Relaxed structures: Im-3m Na(110) on Cmcm NbB(001)

7 cells of Na(110) on 6 of NbB(001), with [3-3-1] along [1-10]; the film is strained by +3.2% and −3.6% in the plane and +0.7% along its normal. The learned potential PET-MAD placed the film on the substrate, for up to three pairs of terminations. DFT then relaxed up to 6 Å on each side of the interface, with the rest of the substrate held and the rest of the film rigid, and the same atoms of each slab alone.

The interface (B48Na28Nb48), relaxed in r2SCAN+rVV10:
124
Lattice="-3.2922 8.7249 0 -9.8767 0 0 0 0 35.84" pbc="T T F"
Nb -9.876 1.194 6.816
Nb -6.584 1.194 6.816
Nb -3.292 1.194 6.816
Nb -11.522 5.556 6.816
Nb -8.23 5.556 6.816
Nb -4.938 5.556 6.816
B -9.876 3.954 6.898
B -6.584 3.954 6.898
B -3.291 3.954 6.898
B -11.522 8.316 6.898
B -8.23 8.316 6.898
B -4.938 8.316 6.898
Nb -8.23 3.082 8.322
Nb -4.938 3.082 8.322
Nb -1.646 3.082 8.322
Nb -9.876 7.444 8.322
Nb -6.584 7.444 8.322
Nb -3.292 7.444 8.322
B -8.231 0.54 8.394
B -4.939 0.54 8.394
B -1.647 0.54 8.394
B -9.877 4.902 8.394
B -6.585 4.902 8.394
B -3.293 4.902 8.394
Nb -9.877 1.273 9.944
Nb -6.585 1.273 9.944
Nb -3.292 1.273 9.944
Nb -11.523 5.636 9.944
Nb -8.231 5.636 9.944
Nb -4.939 5.636 9.944
B -9.877 3.857 9.962
B -6.585 3.857 9.962
B -3.293 3.857 9.962
B -11.524 8.219 9.962
B -8.231 8.219 9.962
B -4.939 8.219 9.962
B -8.231 0.513 11.536
B -4.938 0.513 11.536
B -1.646 0.513 11.536
Nb -8.231 3.094 11.536
Nb -4.938 3.094 11.536
Nb -1.646 3.094 11.536
B -9.877 4.875 11.536
B -6.585 4.875 11.536
B -3.292 4.875 11.536
Nb -9.877 7.457 11.536
Nb -6.584 7.457 11.536
Nb -3.292 7.457 11.536
Nb -9.884 1.274 13.123
Nb -6.592 1.274 13.122
Nb -3.299 1.274 13.122
B -9.883 3.864 13.106
B -6.588 3.864 13.106
B -3.295 3.864 13.108
Nb -11.531 5.635 13.124
Nb -8.238 5.635 13.122
Nb -4.944 5.634 13.123
B -11.528 8.229 13.104
B -8.236 8.229 13.101
B -4.941 8.229 13.103
B -8.238 0.52 14.691
B -4.944 0.52 14.686
B -1.653 0.519 14.689
Nb -8.234 3.112 14.697
Nb -4.937 3.112 14.701
Nb -1.65 3.114 14.704
B -9.886 4.879 14.69
B -6.59 4.877 14.687
B -3.297 4.88 14.697
Nb -9.882 7.475 14.694
Nb -6.585 7.475 14.69
Nb -3.293 7.475 14.697
B -9.884 3.838 16.247
B -6.585 3.837 16.242
B -11.527 8.204 16.241
B -8.236 8.209 16.223
B -4.941 8.203 16.231
Nb -9.89 1.291 16.328
Nb -6.591 1.294 16.322
Nb -3.298 1.295 16.325
B -3.294 3.838 16.261
Nb -8.243 5.648 16.314
Nb -4.942 5.648 16.321
Nb -11.532 5.656 16.329
B -4.935 0.428 17.738
B -1.666 0.418 17.748
B -9.884 4.799 17.75
B -6.595 4.797 17.743
Nb -6.602 7.489 17.74
B -8.235 0.438 17.75
Nb -8.23 3.149 17.781
Nb -4.941 3.157 17.813
Nb -1.65 3.162 17.821
B -3.299 4.808 17.776
Nb -9.865 7.529 17.781
Nb -3.303 7.527 17.79
Na -5.099 5.667 19.937
Na -11.452 5.773 19.945
Na -9.846 1.145 19.988
Na -6.501 1.079 19.991
Na -8.286 5.368 19.976
Na -3.267 0.466 20.115
Na -3.223 3.349 20.917
Na -7.412 3.147 22.945
Na -7.53 6.92 23.143
Na -10.914 7.971 23.068
Na -1.059 0.59 23.308
Na -10.68 4.221 23.291
Na -4.195 5.671 23.4
Na -4.379 1.769 23.528
Na -5.895 0.571 26.136
Na -9.187 1.817 26.136
Na -2.603 3.064 26.136
Na -5.895 4.31 26.136
Na -9.187 5.557 26.136
Na -2.603 6.803 26.136
Na -5.895 8.05 26.136
Na -0.957 0.575 29.111
Na -4.249 1.821 29.111
Na -7.541 3.068 29.111
Na -10.833 4.314 29.111
Na -4.249 5.561 29.111
Na -7.541 6.807 29.111
Na -10.833 8.053 29.111

The strained slab of Im-3m Na(110) alone (Na28), relaxed in r2SCAN+rVV10:
28
Lattice="-3.2922 8.7249 0 -9.8767 0 0 0 0 22.4" pbc="T T F"
Na -5.901 0.58 6.743
Na -9.192 1.826 6.746
Na -2.607 3.071 6.748
Na -5.899 4.318 6.745
Na -2.609 6.811 6.745
Na -5.902 8.057 6.748
Na -9.191 5.565 6.75
Na -0.95 0.572 9.757
Na -4.244 1.817 9.757
Na -7.535 3.068 9.756
Na -10.829 4.308 9.759
Na -4.243 5.559 9.757
Na -7.534 6.803 9.759
Na -10.825 8.052 9.757
Na -5.892 0.582 12.646
Na -9.184 1.829 12.646
Na -2.599 3.075 12.646
Na -5.892 4.321 12.646
Na -9.184 5.568 12.646
Na -2.599 6.814 12.646
Na -5.892 8.061 12.646
Na -0.953 0.586 15.621
Na -4.245 1.833 15.621
Na -7.537 3.079 15.621
Na -10.83 4.325 15.621
Na -4.245 5.572 15.621
Na -7.537 6.818 15.621
Na -10.83 8.065 15.621
